Relaxed point defects in Ge2Li4CdTe2Se5 (Cc)

Each is one defect in a periodic cell, named by the atoms that it adds and removes. Nearby atoms may have rearranged, and its site needn't be the most stable one. Unless it was free, the lattice is the bulk crystal's, which may come from another functional.

Li in place of one Se atom (Cd4Ge8Li17Se19Te8, charge -1), loosely relaxed in r2SCAN+rVV10:
56
Lattice="-9.2981 3.5997 0.0083 0.753 0 -10.7926 -9.2981 -10.7991 0.0083" pbc="T T T"
Ge -8.605 -1.156 -10.705
Se -14.505 -8.318 -10.496
Ge -4.624 -2.793 -10.263
Ge -13.776 -6.138 -10.137
Te -10.577 -9.452 -9.915
Te -10.837 -2.133 -9.822
Cd -10.211 -4.835 -9.396
Te -15.805 -4.751 -9.151
Cd -0.867 -1.388 -9.24
Te -6.578 -1.179 -9.074
Se -12.332 -5.898 -8.265
Se -3.139 -2.294 -8.321
Li -5.947 1.456 -8.341
Li -5.93 -5.839 -8.034
Se -8.082 -4.751 -7.892
Li -11.48 -8.187 -7.548
Se -8.141 2.298 -7.441
Li -11.666 -0.916 -7.339
Li -16.792 -6.162 -6.764
Li -7.467 -2.586 -6.819
Se -4.156 1.263 -6.613
Se -13.551 -2.344 -6.251
Se -9.325 -8.165 -6.247
Li -3.905 -1.247 -6.155
Li -13.118 -4.815 -6.072
Se -9.401 -1.03 -6.077
Ge -8.326 -5.936 -5.656
Ge -8.859 1.192 -5.489
Se -14.939 -6.179 -5.05
Se -5.716 -2.613 -4.973
Ge -14.208 -8.379 -4.734
Te -10.744 -4.922 -4.697
Te -1.626 -1.261 -4.513
Ge -4.928 -4.731 -4.347
Cd -10.273 -9.326 -4.129
Cd -10.344 -2.262 -3.937
Te -6.959 1.133 -3.656
Se -12.588 -8.58 -3.002
Li -15.522 -5.06 -2.836
Li -6.339 -1.556 -2.808
Se -12.385 -1.107 -2.817
Te -6.589 -5.884 -2.702
Li -9.039 -4.826 -2.672
Li -11.794 -6.281 -2.401
Se -8.49 -9.506 -2.054
Li -2.536 -2.394 -2.119
Se -8.561 -2.419 -1.791
Li -7.868 2.543 -1.338
Se -13.621 -5.058 -1.179
Li -13.533 -2.499 -1.074
Se -4.538 -1.293 -1.144
Li -4.161 1.158 -0.876
Se -9.803 -6.14 -0.664
Se -9.798 1.065 -0.584
Li -7.567 -4.429 -0.356
Ge -9.231 -8.391 -0.13

Li in place of one Se atom (Cd4Ge8Li17Se19Te8, charge -3), relaxed in r2SCAN+rVV10:
56
Lattice="-9.2981 3.5997 0.0083 0.753 0 -10.7926 -9.2981 -10.7991 0.0083" pbc="T T T"
Ge -8.778 -1.463 -10.525
Se -14.698 -8.385 -10.358
Ge -13.895 -6.206 -10.127
Te -10.633 -9.521 -9.85
Te -12.077 -2.254 -9.84
Ge -4.696 -2.716 -9.741
Cd -10.457 -4.497 -9.392
Cd -0.748 -1.45 -9.3
Te -6.538 -8.226 -9.199
Te -6.495 -0.97 -8.974
Li -5.722 -5.38 -8.73
Se -12.385 -6.032 -8.305
Se -2.971 -2.124 -8.09
Li -5.935 1.518 -8.137
Se -8.24 -4.664 -7.969
Li -11.429 -8.229 -7.511
Li -11.775 -0.911 -7.434
Se -8.134 2.409 -7.344
Li -7.465 -2.497 -6.913
Li -16.728 -6.035 -6.748
Se -13.762 -2.268 -6.476
Se -4.107 1.288 -6.505
Se -9.302 -8.107 -6.164
Li -13.04 -4.704 -6.209
Se -9.461 -0.984 -6.162
Li -3.961 -1.208 -6.02
Ge -8.374 -5.771 -5.71
Ge -8.904 1.211 -5.479
Se -14.835 -6.121 -5.048
Se -5.793 -2.604 -4.967
Ge -14.212 -8.349 -4.658
Te -10.761 -4.883 -4.586
Ge -5.013 -4.774 -4.484
Te -1.635 -1.252 -4.412
Cd -10.319 -9.305 -4.1
Cd -10.146 -2.215 -3.915
Te -6.998 1.179 -3.621
Se -12.396 -1.158 -3.004
Se -12.652 -8.736 -2.897
Li -15.736 -5.07 -2.922
Li -6.339 -1.551 -2.757
Te -6.536 -5.913 -2.702
Li -11.756 -6.45 -2.375
Li -8.918 -4.731 -2.357
Se -8.622 -9.503 -1.981
Li -2.451 -2.496 -2.036
Se -8.509 -2.328 -1.875
Li -13.283 -3.124 -1.554
Se -13.838 -5.51 -1.39
Li -8.025 2.517 -1.241
Li -4.838 -4.172 -1.092
Se -4.558 -1.599 -1.007
Li -4.341 0.961 -0.733
Se -10.026 -6.122 -0.592
Se -9.802 0.907 -0.526
Ge -9.353 -8.319 -0.073

Li in place of one Se atom (Cd4Ge8Li17Se19Te8, charge +2, atomic moments summing to 0.6 μB), relaxed in r2SCAN+rVV10:
56
Lattice="-9.2981 3.5997 0.0083 0.753 0 -10.7926 -9.2981 -10.7991 0.0083" pbc="T T T"
Se -14.615 -8.1 -10.571
Ge -4.563 -2.342 -10.181
Ge -13.9 -5.938 -10.107
Te -10.695 -9.425 -9.831
Te -10.755 -2.205 -9.816
Cd -0.751 -1.305 -9.272
Te -6.664 -8.238 -9.107
Cd -10.142 -4.907 -9.096
Te -6.677 -1.172 -9.057
Li -5.945 1.609 -8.393
Se -3.084 -2.116 -8.327
Se -12.442 -5.794 -8.24
Li -6.126 -5.766 -8.007
Li -11.674 -8.104 -7.549
Li -11.643 -0.779 -7.511
Se -8.137 2.383 -7.424
Se -8.247 -4.754 -7.259
Li -16.868 -6.066 -6.724
Li -7.507 -2.453 -6.64
Se -4.226 1.266 -6.633
Se -13.444 -2.251 -6.545
Se -9.464 -0.937 -6.208
Se -9.546 -8.163 -6.109
Li -13.243 -4.74 -6.085
Li -3.952 -1.174 -6.142
Ge -8.904 1.262 -5.508
Ge -8.95 -6.013 -5.389
Se -15.01 -6.178 -5.057
Se -5.693 -2.55 -4.962
Ge -14.318 -8.39 -4.77
Ge -4.994 -4.742 -4.685
Te -1.72 -1.326 -4.52
Te -11.026 -4.89 -4.341
Cd -10.494 -2.089 -4.146
Cd -10.498 -9.426 -3.985
Te -6.942 -6.205 -3.679
Te -7.057 1.153 -3.669
Se -12.77 -8.588 -2.975
Li -6.526 -1.526 -2.851
Se -12.719 -1.321 -2.861
Li -15.601 -5.311 -2.83
Li -2.66 -2.567 -2.191
Li -12.086 -6.38 -2.098
Se -8.645 -9.368 -2.031
Se -8.798 -2.336 -1.962
Li -8.318 -4.782 -1.772
Li -11.301 -3.568 -1.554
Li -8 2.657 -1.404
Se -4.607 -1.214 -1.288
Se -13.83 -4.73 -1.172
Li -4.273 1.27 -0.8
Li -13.735 -2.235 -0.729
Se -9.899 1.088 -0.653
Se -10.003 -6.077 -0.52
Ge -9.388 -8.339 -0.065
Ge -9.377 -1.104 -0.012

Li in place of one Se atom (Cd4Ge8Li17Se19Te8, charge -2, atomic moments summing to 0.6 μB), relaxed in r2SCAN+rVV10:
56
Lattice="-9.2981 3.5997 0.0083 0.753 0 -10.7926 -9.2981 -10.7991 0.0083" pbc="T T T"
Ge -8.755 -1.242 -10.66
Se -14.66 -8.391 -10.374
Ge -13.893 -6.206 -10.105
Te -11.371 -2.154 -9.979
Te -10.658 -9.462 -9.854
Ge -4.716 -2.798 -9.776
Cd -10.35 -4.71 -9.407
Te -6.532 -8.241 -9.18
Cd -0.814 -1.374 -9.235
Te -6.565 -1.095 -8.93
Li -5.941 -5.343 -8.549
Se -12.403 -5.94 -8.276
Li -5.974 1.456 -8.189
Se -3.033 -2.178 -8.1
Se -8.263 -4.731 -7.828
Li -11.484 -8.174 -7.506
Li -11.778 -0.949 -7.422
Se -8.143 2.378 -7.365
Li -7.533 -2.555 -6.825
Li -16.747 -6.067 -6.745
Se -13.781 -2.304 -6.474
Se -4.143 1.29 -6.544
Se -9.343 -8.152 -6.183
Se -9.484 -0.988 -6.181
Li -13.08 -4.724 -6.119
Li -3.982 -1.197 -6.027
Ge -8.4 -5.887 -5.616
Ge -8.924 1.204 -5.485
Se -14.88 -6.144 -5.03
Se -5.81 -2.595 -4.958
Ge -14.239 -8.371 -4.679
Te -10.793 -4.939 -4.543
Ge -5.006 -4.753 -4.493
Te -1.658 -1.238 -4.455
Cd -10.324 -9.31 -4.087
Cd -10.2 -2.261 -3.989
Te -7.019 1.15 -3.636
Se -12.372 -1.088 -3.048
Se -12.675 -8.744 -2.918
Li -15.687 -5.064 -2.884
Te -6.476 -5.884 -2.654
Li -6.39 -1.551 -2.747
Li -8.906 -4.747 -2.381
Li -11.779 -6.476 -2.343
Li -2.493 -2.405 -2.086
Se -8.594 -9.496 -1.995
Se -8.601 -2.308 -1.888
Li -13.159 -3.075 -1.579
Se -13.793 -5.437 -1.318
Li -7.952 2.552 -1.287
Li -4.773 -4.134 -1.178
Se -4.617 -1.593 -0.991
Li -4.318 0.97 -0.767
Se -9.966 -6.151 -0.622
Se -9.838 1.077 -0.552
Ge -9.328 -8.35 -0.074

Li in place of one Te atom (Cd4Ge8Li17Se20Te7, charge +1), relaxed in r2SCAN+rVV10:
56
Lattice="-9.2981 3.5997 0.0083 0.753 0 -10.7926 -9.2981 -10.7991 0.0083" pbc="T T T"
Se -14.483 -8.308 -10.625
Se -5.275 -4.637 -10.408
Ge -13.804 -6.111 -10.255
Ge -4.542 -2.443 -10.131
Te -10.594 -9.441 -9.904
Te -10.561 -2.309 -9.834
Cd -0.731 -1.333 -9.352
Cd -9.838 -4.973 -9.272
Te -15.801 -4.775 -9.155
Te -6.554 -1.12 -9.056
Se -12.212 -5.953 -8.491
Li -5.893 1.589 -8.406
Se -2.979 -2.272 -8.338
Li -5.848 -5.677 -8.209
Li -11.429 -8.203 -7.552
Li -11.493 -0.952 -7.564
Se -8.093 2.413 -7.468
Se -8.108 -5.06 -7.321
Li -13.679 -4.849 -6.894
Li -7.456 -2.708 -6.829
Li -16.734 -6.064 -6.677
Se -4.115 1.303 -6.673
Se -13.285 -2.417 -6.46
Li -3.773 -1.167 -6.215
Se -9.312 -1.042 -6.155
Se -9.385 -8.235 -6.081
Ge -8.768 1.205 -5.585
Ge -9.28 -5.888 -5.309
Se -5.579 -2.576 -5.136
Se -14.751 -6.083 -5.039
Ge -14.116 -8.357 -4.778
Ge -5.006 -4.78 -4.726
Te -1.614 -1.516 -4.486
Cd -10.358 -9.564 -4.09
Li -13.438 -3.932 -4.073
Cd -10.266 -1.478 -3.795
Te -6.967 -6.117 -3.693
Te -6.901 1.212 -3.734
Se -12.571 -8.595 -3.007
Li -6.328 -1.525 -2.965
Li -15.708 -5.215 -2.855
Se -12.7 -1.569 -2.926
Li -2.679 -2.821 -2.07
Se -8.581 -9.598 -2.023
Se -8.545 -2.331 -2.013
Li -11.953 -6.496 -1.844
Li -7.767 -4.709 -1.413
Li -7.91 2.489 -1.358
Se -13.757 -4.886 -1.305
Se -4.524 -1.367 -1.253
Li -4.141 1.096 -0.916
Se -9.748 -6.163 -0.722
Li -13.545 -2.436 -0.667
Se -9.833 0.979 -0.682
Ge -9.253 -8.395 -0.13
Ge -9.235 -1.209 -0.035

Li in place of one Te atom (Cd4Ge8Li17Se20Te7, charge +3), loosely relaxed in r2SCAN+rVV10:
56
Lattice="-9.2981 3.5997 0.0083 0.753 0 -10.7926 -9.2981 -10.7991 0.0083" pbc="T T T"
Se -5.292 -4.6 -10.663
Se -14.409 -8.182 -10.559
Ge -4.547 -2.414 -10.272
Ge -13.944 -5.94 -10.133
Te -10.612 -9.466 -9.924
Te -10.535 -2.195 -9.805
Cd -10.076 -4.906 -9.575
Cd -0.728 -1.403 -9.382
Te -6.629 -8.197 -9.114
Te -6.522 -1.087 -9.148
Se -12.284 -5.81 -8.422
Li -5.911 -5.431 -8.426
Se -3.026 -2.236 -8.444
Li -5.859 1.591 -8.386
Li -11.588 -8.102 -7.709
Li -11.517 -0.84 -7.562
Se -8.287 -4.846 -7.466
Se -8.082 2.449 -7.514
Li -7.383 -2.503 -6.804
Li -16.72 -6.068 -6.701
Se -13.439 -2.226 -6.705
Se -4.07 1.308 -6.646
Li -13.325 -4.666 -6.492
Li -3.809 -1.171 -6.304
Se -9.33 -0.955 -6.217
Se -9.571 -8.257 -6.037
Ge -8.357 -6.362 -5.787
Ge -8.777 1.275 -5.613
Se -5.565 -2.521 -5.114
Se -14.734 -6.09 -5.018
Ge -14.178 -8.393 -4.786
Ge -4.866 -4.703 -4.821
Te -1.645 -1.439 -4.569
Cd -10.261 -1.463 -3.872
Cd -10.371 -9.63 -3.782
Te -6.95 -6.026 -3.731
Te -6.935 1.207 -3.73
Li -12.817 -5.95 -3.272
Se -12.582 -8.424 -2.99
Se -12.674 -1.559 -3.014
Li -6.351 -1.532 -2.97
Li -15.633 -5.086 -2.861
Li -2.674 -2.804 -2.195
Se -8.579 -2.292 -2.064
Se -8.463 -9.569 -1.972
Se -4.493 -1.336 -1.367
Li -8.079 -4.623 -1.31
Li -7.841 2.49 -1.312
Se -13.765 -4.835 -1.191
Li -4.192 1.057 -0.977
Se -9.999 -6.237 -0.897
Se -9.832 1.036 -0.759
Li -13.437 -2.353 -0.708
Li -12.446 -7.141 -0.633
Ge -9.29 -8.372 -0.134
Ge -9.224 -1.139 -0.098

Li in place of one Te atom (Cd4Ge8Li17Se20Te7, charge -1), loosely relaxed in r2SCAN+rVV10:
56
Lattice="-9.2981 3.5997 0.0083 0.753 0 -10.7926 -9.2981 -10.7991 0.0083" pbc="T T T"
Ge -8.221 -8.398 -10.625
Se -14.744 -7.91 -10.389
Se -5.333 -4.713 -10.448
Ge -4.637 -2.467 -10.228
Te -10.65 -9.462 -9.971
Ge -14.158 -5.557 -9.886
Te -10.59 -2.368 -9.898
Cd -10.023 -5.138 -9.439
Cd -0.832 -1.262 -9.351
Te -6.635 -1.162 -9.079
Li -6.187 -6.904 -8.75
Se -3.098 -2.403 -8.396
Li -5.918 1.593 -8.384
Se -12.208 -5.883 -8.325
Li -5.416 -4.104 -7.782
Li -11.631 -8.208 -7.727
Se -7.974 -5.194 -7.57
Li -11.549 -1.103 -7.626
Se -8.201 2.176 -7.444
Li -7.808 -2.718 -6.868
Se -13.523 -2.482 -6.71
Se -4.177 1.186 -6.641
Li -16.976 -6.36 -6.481
Li -3.885 -1.275 -6.26
Li -12.984 -4.94 -6.225
Se -9.538 -8.31 -6.146
Se -9.56 -1.116 -6.037
Ge -8.843 -6.135 -5.552
Ge -8.943 1.107 -5.483
Se -5.742 -2.775 -5.339
Se -14.896 -6.232 -5.151
Ge -14.254 -8.451 -4.781
Ge -4.992 -4.958 -4.799
Te -10.894 -5.029 -4.467
Te -1.715 -1.321 -4.549
Cd -10.454 -2.347 -3.855
Cd -10.392 -9.393 -3.846
Te -6.965 -6.25 -3.7
Te -7.023 1.093 -3.689
Li -6.338 -1.604 -3.104
Se -12.716 -1.284 -3.013
Se -12.776 -8.66 -2.935
Li -15.557 -5.388 -2.858
Li -2.663 -2.577 -2.23
Se -8.555 -9.49 -2.024
Li -12.044 -6.351 -2.028
Se -8.53 -2.325 -2.014
Li -7.991 -4.727 -1.361
Se -4.635 -1.253 -1.259
Li -7.95 2.607 -1.311
Se -13.849 -4.846 -1.186
Li -13.526 -2.433 -0.879
Se -9.833 -6.266 -0.77
Se -9.897 1.018 -0.677
Li -4.453 1.38 -0.645
Ge -9.32 -1.187 -0.098

Li in place of one Te atom (Cd4Ge8Li17Se20Te7, charge -3), loosely relaxed in r2SCAN+rVV10:
56
Lattice="-9.2981 3.5997 0.0083 0.753 0 -10.7926 -9.2981 -10.7991 0.0083" pbc="T T T"
Ge -8.2 -8.339 -10.726
Se -5.141 -4.581 -10.711
Se -14.665 -8.024 -10.345
Ge -4.561 -2.379 -10.304
Te -10.61 -2.381 -9.968
Te -10.562 -9.43 -9.876
Ge -14.208 -5.688 -9.628
Cd -9.975 -5.175 -9.578
Cd -0.775 -1.25 -9.303
Te -6.633 -1.214 -9.107
Li -6.755 -7.585 -8.486
Se -3.06 -2.348 -8.419
Li -5.899 1.466 -8.374
Se -12.127 -5.852 -8.251
Li -5.463 -4.575 -8.217
Se -7.783 -5.321 -8.121
Li -11.483 -8.153 -7.579
Li -11.546 -1.098 -7.638
Se -8.135 2.16 -7.416
Li -7.776 -3.021 -7.018
Se -13.486 -2.438 -6.629
Se -4.133 1.202 -6.62
Li -3.928 -1.311 -6.237
Se -9.387 -8.027 -6.112
Li -17.26 -6.469 -6.105
Li -13.001 -4.897 -6.137
Se -9.512 -1.201 -6.072
Ge -8.816 -5.635 -5.526
Ge -8.941 1.029 -5.504
Se -5.835 -2.762 -5.333
Se -14.992 -6.256 -5.133
Ge -14.275 -8.449 -4.772
Ge -5.013 -4.908 -4.735
Te -1.615 -1.184 -4.643
Te -11.239 -5.027 -4.151
Cd -10.304 -9.092 -3.908
Cd -10.585 -2.42 -3.899
Te -7.011 1.025 -3.695
Te -6.85 -6.23 -3.519
Li -6.303 -1.662 -3.074
Se -12.754 -8.638 -2.954
Se -12.638 -1.02 -3.038
Li -15.563 -5.297 -2.804
Li -2.596 -2.338 -2.276
Se -8.559 -2.294 -2.062
Se -8.566 -9.6 -2.025
Li -12.285 -6.297 -1.928
Li -8.014 -4.73 -1.383
Se -4.595 -1.061 -1.287
Li -7.87 2.535 -1.283
Li -13.463 -2.416 -1.089
Se -9.931 -6.35 -0.981
Se -14.027 -4.833 -0.92
Se -9.872 1.047 -0.655
Li -4.305 1.427 -0.607
Ge -9.32 -1.195 -0.125

Li in place of one Te atom (Cd4Ge8Li17Se20Te7, charge +2, atomic moments summing to 0.6 μB), relaxed in r2SCAN+rVV10:
56
Lattice="-9.2981 3.5997 0.0083 0.753 0 -10.7926 -9.2981 -10.7991 0.0083" pbc="T T T"
Se -14.439 -8.188 -10.562
Se -5.285 -4.604 -10.641
Ge -4.555 -2.418 -10.25
Ge -13.945 -5.943 -10.142
Te -10.619 -9.454 -9.934
Te -10.558 -2.208 -9.844
Cd -9.982 -4.91 -9.502
Cd -0.743 -1.381 -9.373
Te -6.63 -8.2 -9.116
Te -6.53 -1.096 -9.132
Se -12.275 -5.816 -8.45
Li -6.054 -5.323 -8.396
Se -3.021 -2.251 -8.428
Li -5.837 1.565 -8.388
Li -11.527 -8.088 -7.659
Li -11.567 -0.901 -7.562
Se -8.07 2.387 -7.53
Se -8.377 -4.773 -7.395
Li -7.378 -2.536 -6.755
Li -16.826 -6.108 -6.706
Se -13.54 -2.237 -6.688
Se -4.062 1.32 -6.642
Li -13.373 -4.685 -6.532
Li -3.777 -1.167 -6.282
Se -9.352 -0.979 -6.212
Ge -7.86 -6.661 -6.084
Se -9.565 -8.28 -6.05
Ge -8.797 1.253 -5.613
Se -5.518 -2.524 -5.105
Se -14.779 -6.097 -5.026
Ge -14.183 -8.387 -4.779
Ge -4.933 -4.75 -4.748
Te -1.631 -1.413 -4.538
Cd -10.259 -1.492 -3.86
Cd -10.32 -9.554 -3.847
Te -7.052 -5.929 -3.71
Te -6.935 1.188 -3.739
Li -12.847 -5.966 -3.294
Se -12.587 -8.437 -2.985
Se -12.653 -1.549 -2.991
Li -6.328 -1.539 -2.984
Li -15.652 -4.915 -2.885
Li -2.669 -2.801 -2.179
Se -8.442 -9.54 -1.983
Se -8.554 -2.264 -2.04
Li -8.068 -4.606 -1.307
Se -4.494 -1.331 -1.341
Li -7.842 2.512 -1.349
Se -13.766 -4.85 -1.206
Li -4.199 1.071 -0.966
Se -9.996 -6.217 -0.886
Li -13.465 -2.372 -0.746
Se -9.829 1.062 -0.746
Li -12.433 -7.103 -0.622
Ge -9.285 -8.357 -0.144
Ge -9.24 -1.12 -0.083

Li in place of one Te atom (Cd4Ge8Li17Se20Te7, charge -2, atomic moments summing to 0.6 μB), loosely relaxed in r2SCAN+rVV10:
56
Lattice="-9.2981 3.5997 0.0083 0.753 0 -10.7926 -9.2981 -10.7991 0.0083" pbc="T T T"
Ge -8.197 -8.344 -10.663
Se -5.27 -4.694 -10.485
Se -14.719 -7.954 -10.354
Ge -4.619 -2.454 -10.223
Te -10.605 -9.442 -9.977
Te -10.628 -2.346 -9.946
Ge -14.137 -5.605 -9.794
Cd -10.02 -5.112 -9.525
Cd -0.815 -1.244 -9.34
Te -6.641 -1.175 -9.082
Li -6.252 -6.946 -8.777
Se -3.074 -2.377 -8.392
Li -5.933 1.553 -8.366
Se -12.15 -5.915 -8.306
Se -7.947 -5.154 -7.796
Li -5.516 -4.18 -7.827
Li -11.572 -8.239 -7.684
Li -11.582 -1.111 -7.631
Se -8.199 2.167 -7.427
Li -7.841 -2.771 -6.918
Se -13.559 -2.471 -6.7
Se -4.182 1.171 -6.638
Li -17.015 -6.37 -6.434
Li -12.991 -4.924 -6.235
Li -3.899 -1.299 -6.232
Se -9.516 -8.291 -6.14
Se -9.58 -1.135 -6.033
Ge -8.804 -6.034 -5.56
Ge -8.962 1.085 -5.474
Se -5.784 -2.784 -5.354
Se -14.91 -6.247 -5.143
Ge -14.26 -8.461 -4.778
Ge -5.027 -4.966 -4.759
Te -1.709 -1.296 -4.535
Te -11.028 -5.037 -4.4
Cd -10.349 -9.333 -3.863
Cd -10.51 -2.402 -3.85
Te -7.026 1.072 -3.678
Te -6.879 -6.26 -3.522
Li -6.334 -1.628 -3.105
Se -12.691 -1.19 -3.019
Se -12.771 -8.682 -2.938
Li -15.521 -5.353 -2.835
Li -2.647 -2.517 -2.201
Li -12.075 -6.342 -2.065
Se -8.526 -9.517 -2.016
Se -8.541 -2.315 -2.022
Li -7.97 -4.714 -1.359
Li -7.913 2.595 -1.291
Se -4.639 -1.211 -1.248
Se -13.846 -4.887 -1.092
Li -13.549 -2.441 -0.992
Se -9.853 -6.267 -0.864
Se -9.875 1.037 -0.663
Li -4.416 1.383 -0.631
Ge -9.326 -1.187 -0.103

Li in place of one Ge atom (Cd4Ge7Li17Se20Te8, charge -3), loosely relaxed in r2SCAN+rVV10:
56
Lattice="-9.2981 3.5997 0.0083 0.753 0 -10.7926 -9.2981 -10.7991 0.0083" pbc="T T T"
Se -14.634 -8.254 -10.506
Se -5.273 -4.596 -10.544
Ge -13.891 -6.079 -10.14
Ge -4.601 -2.373 -10.092
Te -10.629 -9.463 -9.819
Te -10.66 -2.173 -9.787
Cd -0.637 -1.472 -9.528
Cd -10.182 -4.727 -9.272
Te -6.613 -8.323 -9.087
Te -6.555 -1.17 -9.002
Li -5.926 -5.594 -8.376
Se -2.892 -2.275 -8.403
Se -12.369 -5.956 -8.318
Li -5.933 1.393 -8.32
Li -11.61 -0.992 -7.615
Li -11.51 -8.171 -7.524
Se -8.18 -4.952 -7.404
Se -8.127 2.31 -7.422
Li -16.804 -6.164 -6.759
Li -7.475 -2.554 -6.81
Se -13.491 -2.345 -6.608
Se -4.131 1.324 -6.567
Li -3.973 -1.217 -6.445
Li -13.18 -4.811 -6.249
Se -9.475 -1.036 -6.157
Se -9.446 -8.301 -6.02
Ge -8.884 -6.063 -5.46
Ge -8.905 1.158 -5.52
Se -14.961 -6.153 -5.062
Se -5.589 -2.615 -5.12
Ge -14.291 -8.375 -4.705
Ge -4.913 -4.806 -4.714
Te -1.763 -1.387 -4.609
Te -11.003 -4.96 -4.546
Cd -10.511 -9.549 -3.903
Cd -10.24 -2.247 -3.891
Te -7.011 1.119 -3.657
Te -6.98 -6.083 -3.643
Se -12.718 -8.49 -2.899
Li -15.638 -5.119 -2.902
Li -6.343 -1.683 -2.928
Se -12.646 -1.429 -2.947
Li -11.902 -6.189 -2.174
Li -2.592 -2.662 -2.105
Se -8.489 -2.343 -2.092
Se -8.593 -9.382 -2.019
Li -7.934 -4.557 -1.373
Li -7.999 2.651 -1.369
Se -13.86 -4.898 -1.194
Se -4.547 -1.294 -1.231
Se -9.79 1.161 -0.859
Li -4.251 1.152 -0.791
Se -9.882 -6.081 -0.584
Li -13.457 -2.407 -0.649
Li -9.255 -1.11 -0.165
Ge -9.351 -8.307 -0.054

Li in place of one Ge atom (Cd4Ge7Li17Se20Te8, charge -2, atomic moments summing to 0.6 μB), relaxed in r2SCAN+rVV10:
56
Lattice="-9.2981 3.5997 0.0083 0.753 0 -10.7926 -9.2981 -10.7991 0.0083" pbc="T T T"
Se -14.618 -8.235 -10.497
Se -5.171 -4.689 -10.498
Te -10.341 -2.172 -10.169
Ge -13.903 -6.044 -10.148
Ge -4.532 -2.459 -10.047
Te -10.667 -9.444 -9.804
Cd -0.622 -1.404 -9.516
Cd -10.139 -4.761 -9.332
Te -6.649 -8.344 -9.095
Te -6.428 -1.23 -8.847
Li -5.986 -5.63 -8.358
Se -2.808 -2.391 -8.396
Se -12.362 -5.824 -8.338
Li -5.858 1.404 -8.312
Li -11.452 -1.098 -7.678
Li -11.524 -8.067 -7.531
Se -8.099 2.228 -7.453
Se -8.207 -4.896 -7.403
Li -16.836 -6.216 -6.78
Li -7.456 -2.577 -6.7
Se -13.492 -2.278 -6.628
Li -4.17 -1.242 -6.601
Se -4.078 1.332 -6.559
Li -13.235 -4.76 -6.228
Se -9.452 -8.287 -6.052
Se -9.442 -1.104 -6.046
Ge -8.904 -6.059 -5.48
Ge -8.924 1.153 -5.524
Se -14.988 -6.183 -5.079
Se -5.648 -2.549 -4.968
Ge -14.279 -8.389 -4.707
Ge -4.925 -4.751 -4.726
Te -1.808 -1.384 -4.715
Te -11.027 -4.973 -4.543
Cd -10.532 -9.557 -3.942
Cd -10.33 -2.288 -3.827
Te -6.971 -6.076 -3.686
Te -7.04 1.133 -3.656
Se -12.731 -8.52 -2.892
Li -15.645 -5.131 -2.923
Se -12.672 -1.35 -2.949
Li -6.59 -1.724 -2.747
Li -11.914 -6.222 -2.178
Li -2.662 -2.555 -2.194
Se -8.606 -9.376 -2.058
Se -8.812 -2.515 -1.755
Li -7.978 2.695 -1.379
Li -7.856 -4.718 -1.302
Se -13.864 -4.899 -1.222
Se -4.666 -1.311 -1.204
Se -9.863 1.288 -0.925
Li -13.404 -2.438 -0.753
Li -4.262 1.136 -0.78
Se -9.869 -6.12 -0.62
Ge -9.37 -8.348 -0.077
Li -8.83 -0.703 -0.11

Cd in place of one Se atom (Cd5Ge8Li16Se19Te8, charge +2), loosely relaxed in r2SCAN+rVV10:
56
Lattice="-9.2981 3.5997 0.0083 0.753 0 -10.7926 -9.2981 -10.7991 0.0083" pbc="T T T"
Se -14.546 -7.999 -10.617
Ge -4.415 -2.74 -10.397
Ge -13.961 -5.83 -10.022
Te -10.724 -9.493 -9.801
Te -10.634 -2.208 -9.695
Te -6.492 -1.456 -9.189
Cd -0.742 -1.365 -9.221
Cd -10.157 -4.983 -9.077
Te -6.75 -8.212 -9.033
Li -5.913 1.5 -8.482
Se -3.103 -2.219 -8.424
Se -12.472 -5.753 -8.181
Li -6.068 -5.676 -8.122
Li -11.713 -8.102 -7.568
Li -11.636 -0.751 -7.418
Se -8.068 2.362 -7.442
Se -8.237 -4.793 -7.28
Li -16.891 -6.09 -6.668
Li -7.485 -2.476 -6.72
Se -4.247 1.283 -6.619
Se -13.451 -2.264 -6.544
Li -3.951 -1.19 -6.257
Se -9.404 -0.919 -6.239
Se -9.588 -8.191 -6.105
Li -13.276 -4.739 -6.014
Ge -8.855 1.277 -5.513
Ge -8.946 -6.051 -5.417
Se -15.041 -6.169 -4.978
Se -5.702 -2.544 -5.007
Ge -14.326 -8.385 -4.743
Ge -5.03 -4.732 -4.713
Te -1.71 -1.322 -4.592
Te -10.995 -4.89 -4.338
Cd -10.434 -2.111 -4.212
Cd -10.532 -9.432 -3.953
Te -6.951 -6.217 -3.693
Te -7.049 1.138 -3.639
Se -12.772 -8.522 -2.946
Li -6.49 -1.577 -2.851
Se -12.68 -1.288 -2.919
Li -15.615 -5.292 -2.739
Li -2.56 -2.522 -2.242
Li -12.202 -6.27 -2.076
Se -8.672 -9.359 -2.001
Se -8.822 -2.367 -1.998
Li -8.531 -4.848 -1.925
Li -11.374 -3.387 -1.526
Li -7.988 2.67 -1.385
Se -4.545 -1.282 -1.324
Se -13.946 -4.448 -1.037
Li -4.266 1.192 -0.819
Se -9.827 1.049 -0.606
Se -10.112 -6.121 -0.522
Cd -4.548 -5.277 -0.436
Ge -9.449 -8.364 -0.029
Ge -9.261 -1.146 -0.009
